Relaxed structures from a DFT study of an adlayer of NH on Si-terminated Mo3Si(110)

They can include metastable forms and reference structures, such as a clean host or a free molecule. Learned potentials proposed many of the starting structures, and made any amorphous part.

A slab (H18Mo48N18Si24), relaxed in rev-vdW-DF2 with the first 32 atoms held:
108
Lattice="11.9807 0 0 -3.9936 11.2955 0 0 0 22.5" pbc="T T F"
Si 5.99 0 6
Si 9.984 1.412 6
Si 1.997 2.824 6
Si 5.99 4.236 6
Si -1.997 5.648 6
Si 1.997 7.06 6
Si 5.99 8.472 6
Si -1.997 9.884 6
Mo 0.499 0.706 6.865
Mo 3.494 0.706 6.865
Mo -0.499 3.53 6.865
Mo 8.486 3.53 6.865
Mo 4.493 6.354 6.865
Mo 7.488 6.354 6.865
Mo 0.499 9.178 6.865
Mo 3.494 9.178 6.865
Mo 7.987 0.706 7.729
Mo 5.99 2.118 7.729
Mo 3.994 3.53 7.729
Mo 1.997 4.942 7.729
Mo 0 6.354 7.729
Mo -1.997 7.766 7.729
Mo 7.987 9.178 7.729
Mo 5.99 10.589 7.729
Mo 1.498 2.118 8.594
Mo 10.483 2.118 8.594
Mo 6.489 4.942 8.594
Mo 9.485 4.942 8.594
Mo 2.496 7.766 8.594
Mo 5.491 7.766 8.594
Mo -1.498 10.589 8.594
Mo 1.498 10.589 8.594
Si 0.033 0.016 9.417
Si 3.999 5.652 9.44
Si 7.982 7.078 9.421
Si 4.01 9.898 9.418
Si 4.02 1.409 9.505
Si 8.006 2.799 9.478
Si 0.01 4.234 9.484
Si -0.041 8.467 9.463
Mo 6.534 9.257 10.245
Mo 6.512 0.721 10.32
Mo 9.476 0.655 10.317
Mo -1.48 6.347 10.335
Mo 5.49 3.51 10.381
Mo 2.578 3.588 10.431
Mo 1.451 6.307 10.385
Mo -2.515 9.109 10.399
Mo 1.977 9.206 11.033
Mo 2.009 0.705 11.072
Mo 0.009 2.145 11.099
Mo 8.013 4.941 11.089
Mo 3.973 7.785 11.076
Mo 6.027 6.368 11.196
Mo 0.009 10.541 11.414
Mo 9.95 3.503 11.466
Mo 7.447 2.056 12.139
Mo 3.614 5.218 12.113
Mo -0.472 7.677 12.098
Mo 8.399 7.673 12.098
Mo 4.446 10.464 12.088
Mo 7.593 10.745 12.051
Mo 4.586 2.065 12.222
Mo 0.606 4.968 12.355
Si 6.057 8.542 12.59
Si 10.096 1.083 12.767
Si -2.253 9.827 12.919
N 1.411 0.206 13.006
N 0.667 2.846 12.965
N 4.772 0.225 13.144
Si 2.386 3.052 13.113
N 3.431 7.121 13.055
N 9.203 2.467 13.243
N 5.417 5.536 13.192
Si 1.91 7.907 13.242
Si 6.756 4.437 13.258
N -1.248 4.539 13.255
Si 9.255 5.481 13.272
N -0.657 9.429 13.251
Si 2.184 10.531 13.294
N -2.096 7.078 13.508
N 7.457 0.383 13.578
N 6.098 2.848 13.597
N 0.664 6.726 13.612
N 8.229 9.224 13.609
N 2.324 4.703 13.66
H 1.45 0.797 13.838
H 0.131 2.635 13.819
H 4.101 7.465 13.764
H 4.086 0.327 13.912
H 5.393 6.23 13.947
N 5.134 9.217 13.872
H -1.171 3.855 14.013
N 3.328 2.078 14.124
H 9.101 2.968 14.131
H -0.092 9.558 14.098
N 8.027 4.928 14.403
H -2.131 7.585 14.4
N 1.943 9.214 14.437
H 7.953 0.485 14.469
H 6.178 2.383 14.508
H 0.164 6.676 14.505
H 5.668 9.781 14.544
H 2.345 5.147 14.579
H 7.922 9.127 14.578
H 3.823 2.64 14.826
H 2.461 9.145 15.314
H 7.951 5.096 15.408

A slab (H19Mo48N19Si24), relaxed in rev-vdW-DF2 with the first 32 atoms held:
110
Lattice="11.9807 0 0 -3.9936 11.2955 0 0 0 22.5" pbc="T T F"
Si 5.99 0 6
Si 9.984 1.412 6
Si 1.997 2.824 6
Si 5.99 4.236 6
Si -1.997 5.648 6
Si 1.997 7.06 6
Si 5.99 8.472 6
Si -1.997 9.884 6
Mo 0.499 0.706 6.865
Mo 3.494 0.706 6.865
Mo -0.499 3.53 6.865
Mo 8.486 3.53 6.865
Mo 4.493 6.354 6.865
Mo 7.488 6.354 6.865
Mo 0.499 9.178 6.865
Mo 3.494 9.178 6.865
Mo 7.987 0.706 7.729
Mo 5.99 2.118 7.729
Mo 3.994 3.53 7.729
Mo 1.997 4.942 7.729
Mo 0 6.354 7.729
Mo -1.997 7.766 7.729
Mo 7.987 9.178 7.729
Mo 5.99 10.589 7.729
Mo 1.498 2.118 8.594
Mo 10.483 2.118 8.594
Mo 6.489 4.942 8.594
Mo 9.485 4.942 8.594
Mo 2.496 7.766 8.594
Mo 5.491 7.766 8.594
Mo -1.498 10.589 8.594
Mo 1.498 10.589 8.594
Si 0.028 0.016 9.434
Si 3.997 5.649 9.432
Si 7.979 7.083 9.416
Si 4.019 9.897 9.405
Si 4.011 1.41 9.507
Si 8.01 2.8 9.471
Si 0.012 4.231 9.483
Si -0.038 8.47 9.464
Mo 6.497 0.731 10.304
Mo -1.481 6.353 10.327
Mo 6.557 9.274 10.261
Mo 9.482 0.664 10.364
Mo 5.487 3.514 10.377
Mo 2.576 3.587 10.429
Mo 1.449 6.304 10.381
Mo -2.523 9.116 10.402
Mo 1.99 9.211 11.028
Mo 1.998 0.698 11.075
Mo 0.005 2.141 11.108
Mo 8.013 4.95 11.08
Mo 3.969 7.766 11.062
Mo 6.029 6.358 11.185
Mo 9.962 3.529 11.434
Mo 0.024 10.539 11.409
Mo 4.407 10.432 12.04
Mo 7.419 2.074 12.109
Mo 3.617 5.214 12.107
Mo -0.461 7.671 12.092
Mo 8.402 7.665 12.103
Mo 4.582 2.066 12.22
Mo 7.633 10.755 12.153
Mo 0.611 4.966 12.354
Si 6.042 8.518 12.561
Si 10.042 1.149 12.815
Si -2.194 9.809 12.912
N 1.48 0.189 13.023
N 0.661 2.836 12.969
N 4.785 0.23 13.144
Si 2.38 3.05 13.103
N 3.445 7.116 13.053
N 9.155 2.542 13.198
N -1.242 4.539 13.246
N 5.419 5.529 13.184
Si 1.928 7.907 13.234
Si 6.758 4.435 13.256
Si 9.262 5.481 13.27
N -0.606 9.412 13.252
Si 2.194 10.537 13.298
N -2.071 7.067 13.502
N 7.484 0.378 13.554
N 6.092 2.849 13.597
N 0.682 6.725 13.605
N 8.313 9.182 13.596
N 2.326 4.697 13.657
H 0.136 2.637 13.833
H 4.115 7.442 13.768
N 5.148 9.3 13.794
H 4.099 0.322 13.912
H 1.598 0.775 13.857
H 5.401 6.221 13.94
H -1.173 3.841 13.991
N 10.804 0.267 14.058
N 3.323 2.077 14.116
H 9.042 3.037 14.088
H -0.04 9.532 14.099
H 8.016 0.452 14.43
N 8.024 4.944 14.396
H -2.125 7.585 14.385
N 1.964 9.213 14.433
H 5.691 9.948 14.396
H 6.197 2.367 14.496
H 0.18 6.68 14.498
H 7.903 9.248 14.531
H 11.521 0.73 14.629
H 2.345 5.138 14.576
H 3.815 2.633 14.825
H 2.481 9.145 15.311
H 7.963 5.076 15.408

A slab (H19Mo48N19Si24), relaxed in rev-vdW-DF2 with the first 32 atoms held:
110
Lattice="11.9807 0 0 -3.9936 11.2955 0 0 0 22.5" pbc="T T F"
Si 5.99 0 6
Si 9.984 1.412 6
Si 1.997 2.824 6
Si 5.99 4.236 6
Si -1.997 5.648 6
Si 1.997 7.06 6
Si 5.99 8.472 6
Si -1.997 9.884 6
Mo 0.499 0.706 6.865
Mo 3.494 0.706 6.865
Mo -0.499 3.53 6.865
Mo 8.486 3.53 6.865
Mo 4.493 6.354 6.865
Mo 7.488 6.354 6.865
Mo 0.499 9.178 6.865
Mo 3.494 9.178 6.865
Mo 7.987 0.706 7.729
Mo 5.99 2.118 7.729
Mo 3.994 3.53 7.729
Mo 1.997 4.942 7.729
Mo 0 6.354 7.729
Mo -1.997 7.766 7.729
Mo 7.987 9.178 7.729
Mo 5.99 10.589 7.729
Mo 1.498 2.118 8.594
Mo 10.483 2.118 8.594
Mo 6.489 4.942 8.594
Mo 9.485 4.942 8.594
Mo 2.496 7.766 8.594
Mo 5.491 7.766 8.594
Mo -1.498 10.589 8.594
Mo 1.498 10.589 8.594
Si 4.011 5.658 9.448
Si 4.036 9.887 9.409
Si 7.987 11.285 9.436
Si 4.008 1.448 9.461
Si 8.013 2.787 9.468
Si -0.01 4.229 9.498
Si 7.959 7.072 9.454
Si -0.023 8.443 9.452
Mo 6.502 0.724 10.29
Mo -2.487 9.131 10.31
Mo 9.491 0.639 10.379
Mo 5.483 3.507 10.385
Mo 2.549 3.586 10.416
Mo 1.434 6.304 10.361
Mo -1.493 6.37 10.371
Mo 6.55 9.227 10.365
Mo 2.002 0.698 11.034
Mo 1.972 9.178 11.024
Mo 0.016 2.102 11.101
Mo 7.993 4.898 11.085
Mo 3.966 7.768 11.091
Mo 0.045 10.621 11.116
Mo 9.939 3.469 11.441
Mo 6.056 6.352 11.405
Mo 4.296 10.481 12.046
Mo 7.391 2.02 12.122
Mo 3.554 5.196 12.086
Mo 8.521 7.702 12.078
Mo 4.534 1.979 12.192
Mo -0.567 7.753 12.155
Mo 7.801 10.664 12.197
Mo 0.567 4.92 12.316
Si 5.948 8.758 12.741
Si 10.127 1.08 12.819
N 1.692 0.108 12.984
N 0.652 2.793 12.959
Si -1.819 9.72 12.975
N 4.587 0.07 13.064
Si 2.362 3.033 13.087
N 3.415 7.105 13.07
N 9.153 2.428 13.203
N -1.27 4.473 13.248
N 5.275 5.317 13.225
N 6.779 7.331 13.167
Si 1.881 7.897 13.245
Si 6.697 4.304 13.252
Si 9.239 5.425 13.264
Si 2.04 10.472 13.301
N 7.308 0.365 13.526
N 6.035 2.729 13.605
N 2.263 4.681 13.635
N 0.629 6.714 13.552
N -2.084 7.003 13.577
N 8.557 9.218 13.55
H 1.797 0.714 13.81
H 0.133 2.603 13.828
H 4.075 7.384 13.813
H 3.93 0.172 13.853
N 4.955 9.521 13.886
H -1.187 3.793 14.009
H 5.185 5.968 14.011
N 10.936 0.233 14.058
N 3.323 2.068 14.09
H 9.062 2.931 14.092
H 6.869 6.837 14.058
H 7.851 0.418 14.395
N 7.964 4.878 14.373
H 6.141 2.225 14.49
H 2.302 5.135 14.548
H 0.156 6.631 14.456
H -2.207 7.491 14.469
H 8.157 9.123 14.488
N 1.875 9.174 14.457
H 5.473 10.181 14.494
H 11.632 0.697 14.653
H 3.831 2.62 14.789
H 2.441 9.132 15.306
H 7.966 4.857 15.397

A slab (H19Mo48N19Si24), relaxed in rev-vdW-DF2 with the first 32 atoms held:
110
Lattice="11.9807 0 0 -3.9936 11.2955 0 0 0 22.5" pbc="T T F"
Si 5.99 0 6
Si 9.984 1.412 6
Si 1.997 2.824 6
Si 5.99 4.236 6
Si -1.997 5.648 6
Si 1.997 7.06 6
Si 5.99 8.472 6
Si -1.997 9.884 6
Mo 0.499 0.706 6.865
Mo 3.494 0.706 6.865
Mo -0.499 3.53 6.865
Mo 8.486 3.53 6.865
Mo 4.493 6.354 6.865
Mo 7.488 6.354 6.865
Mo 0.499 9.178 6.865
Mo 3.494 9.178 6.865
Mo 7.987 0.706 7.729
Mo 5.99 2.118 7.729
Mo 3.994 3.53 7.729
Mo 1.997 4.942 7.729
Mo 0 6.354 7.729
Mo -1.997 7.766 7.729
Mo 7.987 9.178 7.729
Mo 5.99 10.589 7.729
Mo 1.498 2.118 8.594
Mo 10.483 2.118 8.594
Mo 6.489 4.942 8.594
Mo 9.485 4.942 8.594
Mo 2.496 7.766 8.594
Mo 5.491 7.766 8.594
Mo -1.498 10.589 8.594
Mo 1.498 10.589 8.594
Si 4.01 5.66 9.449
Si 4.037 9.882 9.407
Si 7.986 11.282 9.434
Si 4.011 1.447 9.457
Si 8.011 2.79 9.466
Si -0.013 4.234 9.496
Si 7.958 7.076 9.457
Si -0.02 8.441 9.454
Mo 6.507 0.719 10.286
Mo -2.481 9.127 10.315
Mo 9.484 0.636 10.372
Mo 5.481 3.507 10.383
Mo 2.545 3.583 10.41
Mo 1.433 6.303 10.368
Mo -1.497 6.37 10.374
Mo 6.54 9.223 10.38
Mo 2.006 0.705 11.03
Mo 1.981 9.18 11.028
Mo 0.022 2.107 11.094
Mo 7.989 4.908 11.087
Mo 3.977 7.767 11.096
Mo 0.044 10.617 11.112
Mo 9.937 3.476 11.436
Mo 6.054 6.355 11.412
Mo 7.387 2.02 12.116
Mo 3.554 5.18 12.079
Mo 8.512 7.712 12.088
Mo 4.295 10.491 12.054
Mo 4.534 1.976 12.185
Mo -0.581 7.748 12.164
Mo 7.809 10.662 12.182
Mo 0.565 4.911 12.323
Si 10.15 1.119 12.777
Si 5.944 8.78 12.78
N 1.703 0.096 12.965
N 0.648 2.771 12.964
Si -1.822 9.708 13.005
N 4.558 0.057 13.067
Si 2.354 3.009 13.095
N 3.419 7.074 13.065
N 9.136 2.428 13.196
Si 6.702 4.297 13.249
N 5.276 5.303 13.219
N 6.76 7.338 13.182
Si 1.892 7.881 13.22
N -1.27 4.465 13.255
Si 9.238 5.416 13.268
Si 2.019 10.479 13.288
N 7.281 0.372 13.517
N 6.035 2.726 13.601
N 2.263 4.665 13.629
N 0.631 6.722 13.564
N -2.095 6.996 13.584
N 8.537 9.23 13.568
H 3.892 0.217 13.842
H 1.557 0.65 13.816
H 0.138 2.468 13.81
H 4.067 7.252 13.843
N 5.075 9.664 13.929
N 11.114 0.408 13.984
H -1.172 3.773 14.003
H 5.195 5.939 14.019
N 3.35 2.075 14.091
H 9.07 2.919 14.093
H 6.871 6.832 14.065
H 7.848 0.401 14.371
N 7.957 4.88 14.377
N 1.995 9.161 14.436
H 6.142 2.214 14.481
H 2.305 5.111 14.546
H 0.165 6.623 14.471
H -2.216 7.474 14.481
H 8.148 9.104 14.506
H 4.319 9.299 14.519
H 6.597 11.056 14.594
H 3.864 2.656 14.763
H 7.971 4.824 15.399
H 1.576 9.16 15.367

A slab (H19Mo48N19Si24), relaxed in rev-vdW-DF2 with the first 32 atoms held:
110
Lattice="11.9807 0 0 -3.9936 11.2955 0 0 0 22.5" pbc="T T F"
Si 5.99 0 6
Si 9.984 1.412 6
Si 1.997 2.824 6
Si 5.99 4.236 6
Si -1.997 5.648 6
Si 1.997 7.06 6
Si 5.99 8.472 6
Si -1.997 9.884 6
Mo 0.499 0.706 6.865
Mo 3.494 0.706 6.865
Mo -0.499 3.53 6.865
Mo 8.486 3.53 6.865
Mo 4.493 6.354 6.865
Mo 7.488 6.354 6.865
Mo 0.499 9.178 6.865
Mo 3.494 9.178 6.865
Mo 7.987 0.706 7.729
Mo 5.99 2.118 7.729
Mo 3.994 3.53 7.729
Mo 1.997 4.942 7.729
Mo 0 6.354 7.729
Mo -1.997 7.766 7.729
Mo 7.987 9.178 7.729
Mo 5.99 10.589 7.729
Mo 1.498 2.118 8.594
Mo 10.483 2.118 8.594
Mo 6.489 4.942 8.594
Mo 9.485 4.942 8.594
Mo 2.496 7.766 8.594
Mo 5.491 7.766 8.594
Mo -1.498 10.589 8.594
Mo 1.498 10.589 8.594
Si 8.013 2.789 9.45
Si 7.962 7.096 9.439
Si 4.024 9.872 9.418
Si 0.004 0.011 9.463
Si 4.014 1.402 9.483
Si -0.026 4.233 9.471
Si 4.041 5.67 9.464
Si -0.025 8.47 9.475
Mo 6.491 0.718 10.289
Mo 5.504 3.499 10.35
Mo 2.555 3.617 10.304
Mo 1.457 6.317 10.339
Mo -1.497 6.359 10.328
Mo 9.461 0.656 10.369
Mo -2.491 9.176 10.367
Mo 6.528 9.234 10.358
Mo 2.009 0.754 11.118
Mo -0.042 2.166 11.135
Mo 7.98 4.932 11.069
Mo 3.953 7.737 11.133
Mo 1.997 9.202 11.05
Mo 9.898 3.518 11.408
Mo 6.042 6.362 11.363
Mo 0.051 10.583 11.418
Mo 7.401 2.037 12.099
Mo 0.406 4.949 12.121
Mo 3.591 5.024 12.125
Mo -0.492 7.644 12.133
Mo 8.528 7.714 12.091
Mo 4.287 10.473 12.052
Mo 4.583 2.171 12.194
Mo 7.649 10.727 12.185
Si 2.15 2.868 12.609
Si 5.89 8.742 12.74
Si 10.065 1.152 12.805
Si -2.104 9.928 12.893
N 1.489 0.294 13.096
N 0.546 2.976 13.113
N 5.352 5.333 13.143
N 3.428 6.956 13.133
N 6.775 7.347 13.142
N 4.655 0.351 13.246
N 9.128 2.509 13.195
Si 6.768 4.338 13.241
N -1.367 4.553 13.162
Si 1.926 7.808 13.238
Si 9.192 5.525 13.279
N -0.563 9.414 13.26
Si 2.048 10.563 13.309
N 7.362 0.398 13.527
N 6.106 2.779 13.607
N 3.418 3.365 13.62
N 0.728 6.568 13.582
N -2.045 7.058 13.589
N 8.452 9.255 13.562
H 3.917 0.247 13.95
H 1.299 0.839 13.938
H -1.218 3.913 13.942
H 5.198 5.949 13.943
H 4.084 7.282 13.861
N 4.904 9.485 13.902
H 0.14 2.735 14.021
H 6.848 6.847 14.031
N 10.767 0.252 14.073
H 9.046 3.01 14.084
H 0.002 9.486 14.116
H 7.91 0.461 14.393
N 7.963 4.946 14.406
H -2.124 7.613 14.446
N 1.899 9.176 14.411
H 6.178 2.252 14.48
H 0.225 6.528 14.474
H 8.053 9.174 14.5
H 5.416 10.165 14.494
H 3.598 3.415 14.622
H 11.448 0.718 14.686
H 2.537 9.138 15.21
H 7.964 4.913 15.428

A slab (H20Mo48N20Si24), relaxed in rev-vdW-DF2 with the first 32 atoms held:
112
Lattice="11.9807 0 0 -3.9936 11.2955 0 0 0 22.5" pbc="T T F"
Si 5.99 0 6
Si 9.984 1.412 6
Si 1.997 2.824 6
Si 5.99 4.236 6
Si -1.997 5.648 6
Si 1.997 7.06 6
Si 5.99 8.472 6
Si -1.997 9.884 6
Mo 0.499 0.706 6.865
Mo 3.494 0.706 6.865
Mo -0.499 3.53 6.865
Mo 8.486 3.53 6.865
Mo 4.493 6.354 6.865
Mo 7.488 6.354 6.865
Mo 0.499 9.178 6.865
Mo 3.494 9.178 6.865
Mo 7.987 0.706 7.729
Mo 5.99 2.118 7.729
Mo 3.994 3.53 7.729
Mo 1.997 4.942 7.729
Mo 0 6.354 7.729
Mo -1.997 7.766 7.729
Mo 7.987 9.178 7.729
Mo 5.99 10.589 7.729
Mo 1.498 2.118 8.594
Mo 10.483 2.118 8.594
Mo 6.489 4.942 8.594
Mo 9.485 4.942 8.594
Mo 2.496 7.766 8.594
Mo 5.491 7.766 8.594
Mo -1.498 10.589 8.594
Mo 1.498 10.589 8.594
Si 7.956 7.092 9.445
Si 4.021 9.871 9.417
Si 0.006 0.016 9.465
Si 4.013 1.398 9.491
Si 8.022 2.783 9.452
Si -0.027 4.233 9.472
Si 4.044 5.671 9.469
Si -0.023 8.479 9.484
Mo 6.503 0.728 10.281
Mo 5.511 3.495 10.349
Mo 2.56 3.617 10.304
Mo 1.453 6.32 10.339
Mo -1.51 6.367 10.323
Mo -2.505 9.156 10.299
Mo 9.479 0.635 10.39
Mo 6.535 9.237 10.36
Mo 2.009 0.717 11.125
Mo -0.019 2.167 11.123
Mo 7.987 4.931 11.063
Mo 3.944 7.742 11.13
Mo 1.973 9.226 11.057
Mo 9.903 3.507 11.399
Mo 6.058 6.377 11.378
Mo -0.021 10.58 11.443
Mo 7.418 2.024 12.105
Mo 0.408 4.945 12.105
Mo 3.596 5.026 12.126
Mo -0.55 7.689 12.106
Mo 8.554 7.789 12.079
Mo 4.251 10.457 12.058
Mo 4.587 2.162 12.195
Mo 7.771 10.676 12.181
Si 2.162 2.874 12.611
Si 5.896 8.74 12.714
Si 10.144 1.137 12.795
N 1.515 0.289 13.119
N 0.555 2.982 13.112
N -1.366 4.556 13.146
N 5.362 5.349 13.145
N 3.411 6.947 13.126
N 6.805 7.369 13.149
N 9.164 2.475 13.185
Si 6.776 4.344 13.242
Si 1.912 7.813 13.225
N -0.726 9.469 13.151
N 4.631 0.344 13.253
Si 9.195 5.538 13.254
Si 2.028 10.575 13.34
N 7.364 0.397 13.532
N 0.684 6.6 13.543
N 6.117 2.781 13.599
N 3.434 3.373 13.614
N -2.051 7.075 13.559
N 8.514 9.281 13.598
H 1.154 1.028 13.728
H -1.219 3.93 13.939
H 5.208 5.962 13.949
H 4.061 7.279 13.856
H 0.031 9.407 13.859
N 4.919 9.508 13.857
N 10.829 0.225 14.044
H 3.97 0.267 14.049
H 0.149 2.765 14.026
H 6.873 6.87 14.039
H 9.08 2.982 14.072
Si -2.02 10.177 14.085
H 7.912 0.456 14.398
N 7.98 4.949 14.392
H 0.204 6.538 14.447
H -2.094 7.595 14.441
H 7.88 9.068 14.376
N 1.869 9.168 14.367
H 6.171 2.272 14.484
H 5.391 10.166 14.499
H 3.606 3.401 14.618
H 11.457 0.613 14.756
H 7.976 4.951 15.415
H 1.76 9.14 15.383
N -1.467 10.354 15.614
H -2.025 10.668 16.407

A slab (H20Mo48N20Si24), relaxed in rev-vdW-DF2 with the first 32 atoms held:
112
Lattice="11.9807 0 0 -3.9936 11.2955 0 0 0 22.5" pbc="T T F"
Si 5.99 0 6
Si 9.984 1.412 6
Si 1.997 2.824 6
Si 5.99 4.236 6
Si -1.997 5.648 6
Si 1.997 7.06 6
Si 5.99 8.472 6
Si -1.997 9.884 6
Mo 0.499 0.706 6.865
Mo 3.494 0.706 6.865
Mo -0.499 3.53 6.865
Mo 8.486 3.53 6.865
Mo 4.493 6.354 6.865
Mo 7.488 6.354 6.865
Mo 0.499 9.178 6.865
Mo 3.494 9.178 6.865
Mo 7.987 0.706 7.729
Mo 5.99 2.118 7.729
Mo 3.994 3.53 7.729
Mo 1.997 4.942 7.729
Mo 0 6.354 7.729
Mo -1.997 7.766 7.729
Mo 7.987 9.178 7.729
Mo 5.99 10.589 7.729
Mo 1.498 2.118 8.594
Mo 10.483 2.118 8.594
Mo 6.489 4.942 8.594
Mo 9.485 4.942 8.594
Mo 2.496 7.766 8.594
Mo 5.491 7.766 8.594
Mo -1.498 10.589 8.594
Mo 1.498 10.589 8.594
Si 7.953 7.097 9.447
Si 4.023 9.868 9.421
Si 0.004 0.01 9.459
Si 4.015 1.398 9.488
Si 8.018 2.787 9.453
Si -0.028 4.237 9.473
Si 4.042 5.672 9.473
Si -0.022 8.475 9.482
Mo 6.507 0.721 10.281
Mo 5.507 3.497 10.346
Mo 2.555 3.612 10.308
Mo 1.453 6.318 10.345
Mo -1.515 6.365 10.323
Mo -2.502 9.152 10.301
Mo 9.474 0.64 10.377
Mo 6.525 9.234 10.378
Mo 2.008 0.719 11.116
Mo -0.018 2.167 11.113
Mo 7.98 4.942 11.065
Mo 3.949 7.744 11.138
Mo 1.979 9.224 11.06
Mo 9.898 3.514 11.396
Mo 6.056 6.382 11.385
Mo -0.021 10.575 11.431
Mo 7.411 2.028 12.103
Mo 0.403 4.941 12.113
Mo 3.589 5.013 12.125
Mo -0.554 7.681 12.104
Mo 8.546 7.799 12.089
Mo 4.273 10.492 12.064
Mo 4.582 2.159 12.188
Mo 7.776 10.674 12.171
Si 2.149 2.843 12.623
Si 10.159 1.161 12.768
Si 5.881 8.754 12.759
N 1.538 0.29 13.106
N 0.541 2.974 13.105
N 5.358 5.34 13.142
N 3.4 6.925 13.127
N -0.723 9.461 13.137
N 4.614 0.339 13.247
N 9.149 2.475 13.175
Si 6.775 4.341 13.242
N -1.371 4.553 13.152
N 6.79 7.376 13.165
Si 1.909 7.806 13.213
Si 9.192 5.538 13.258
Si 2.017 10.581 13.318
N 7.338 0.407 13.529
N 6.108 2.781 13.597
N 3.425 3.36 13.612
N 0.677 6.607 13.554
N -2.059 7.077 13.561
N 8.503 9.296 13.614
H 1.029 0.932 13.728
H -1.213 3.924 13.941
H 4.045 7.168 13.891
H 0.021 9.411 13.852
N 5.038 9.634 13.926
H 3.954 0.259 14.044
N 11.011 0.395 14.01
H 0.118 2.655 13.984
H 5.216 5.943 13.957
H 6.879 6.864 14.046
H 9.09 2.969 14.07
Si -2.012 10.18 14.079
H 7.904 0.445 14.384
N 7.971 4.954 14.393
H -2.089 7.592 14.448
H 7.885 9.066 14.4
N 1.95 9.17 14.374
H 6.166 2.265 14.478
H 0.199 6.545 14.458
H 4.285 9.279 14.525
H 3.599 3.383 14.615
H 6.46 11.027 14.571
H 1.599 9.159 15.337
H 7.983 4.923 15.416
N -1.399 10.317 15.592
H -1.933 10.68 16.382

A slab (H20Mo48N20Si24), relaxed in rev-vdW-DF2 with the first 32 atoms held:
112
Lattice="11.9807 0 0 -3.9936 11.2955 0 0 0 22.5" pbc="T T F"
Si 5.99 0 6
Si 9.984 1.412 6
Si 1.997 2.824 6
Si 5.99 4.236 6
Si -1.997 5.648 6
Si 1.997 7.06 6
Si 5.99 8.472 6
Si -1.997 9.884 6
Mo 0.499 0.706 6.865
Mo 3.494 0.706 6.865
Mo -0.499 3.53 6.865
Mo 8.486 3.53 6.865
Mo 4.493 6.354 6.865
Mo 7.488 6.354 6.865
Mo 0.499 9.178 6.865
Mo 3.494 9.178 6.865
Mo 7.987 0.706 7.729
Mo 5.99 2.118 7.729
Mo 3.994 3.53 7.729
Mo 1.997 4.942 7.729
Mo 0 6.354 7.729
Mo -1.997 7.766 7.729
Mo 7.987 9.178 7.729
Mo 5.99 10.589 7.729
Mo 1.498 2.118 8.594
Mo 10.483 2.118 8.594
Mo 6.489 4.942 8.594
Mo 9.485 4.942 8.594
Mo 2.496 7.766 8.594
Mo 5.491 7.766 8.594
Mo -1.498 10.589 8.594
Mo 1.498 10.589 8.594
Si 4.009 5.662 9.44
Si 7.955 7.081 9.445
Si 4.029 9.89 9.407
Si -3.985 11.293 9.442
Si 4.01 1.412 9.49
Si 8.004 2.798 9.46
Si 0.005 4.231 9.482
Si -0.029 8.464 9.458
Mo 6.487 0.727 10.294
Mo 9.482 0.671 10.346
Mo -1.504 6.354 10.32
Mo 5.481 3.511 10.374
Mo 2.557 3.587 10.409
Mo 1.433 6.306 10.367
Mo -2.499 9.151 10.356
Mo 6.536 9.232 10.351
Mo 1.998 9.2 11.021
Mo 2.006 0.707 11.063
Mo 0.002 2.127 11.098
Mo 7.997 4.911 11.085
Mo 3.982 7.762 11.083
Mo 9.957 3.51 11.428
Mo 6.055 6.346 11.385
Mo 0.038 10.532 11.386
Mo 4.34 10.512 12.028
Mo 7.407 2.062 12.102
Mo 3.573 5.19 12.08
Mo -0.502 7.653 12.103
Mo 8.515 7.683 12.087
Mo 4.563 2.042 12.202
Mo 7.653 10.736 12.178
Mo 0.591 4.962 12.343
Si 5.941 8.754 12.733
Si 10.061 1.137 12.813
Si -2.115 9.871 12.878
N 1.508 0.237 13.015
N 0.643 2.836 12.954
N 4.762 0.22 13.13
Si 2.362 3.032 13.082
N 3.472 7.101 13.073
N 6.764 7.319 13.143
N 9.149 2.518 13.187
N -1.254 4.512 13.248
N 5.29 5.312 13.216
Si 1.956 7.911 13.214
N -0.564 9.4 13.244
Si 6.726 4.327 13.258
Si 9.251 5.452 13.274
Si 2.175 10.535 13.305
N 7.426 0.429 13.543
N 6.063 2.759 13.61
N 2.29 4.681 13.633
N 0.701 6.733 13.575
N -2.053 7.022 13.552
N 8.439 9.226 13.565
H 0.123 2.633 13.819
H 4.131 7.377 13.817
H 4.075 0.315 13.897
H 1.625 0.807 13.861
N 4.946 9.495 13.887
H -1.175 3.814 13.992
H 5.189 5.965 13.998
H 6.86 6.833 14.038
N 10.819 0.278 14.077
N 3.317 2.081 14.107
H 9.052 3.005 14.082
H 0.008 9.507 14.09
H 7.993 0.493 14.396
N 7.978 4.915 14.387
H -2.112 7.548 14.429
N 1.945 9.208 14.44
H 6.176 2.233 14.481
H 2.342 5.132 14.546
H 0.226 6.686 14.482
H 8.059 9.159 14.511
H 5.468 10.167 14.481
H 11.545 0.746 14.634
H 3.811 2.655 14.8
H 2.553 9.141 15.258
H 7.982 4.888 15.41
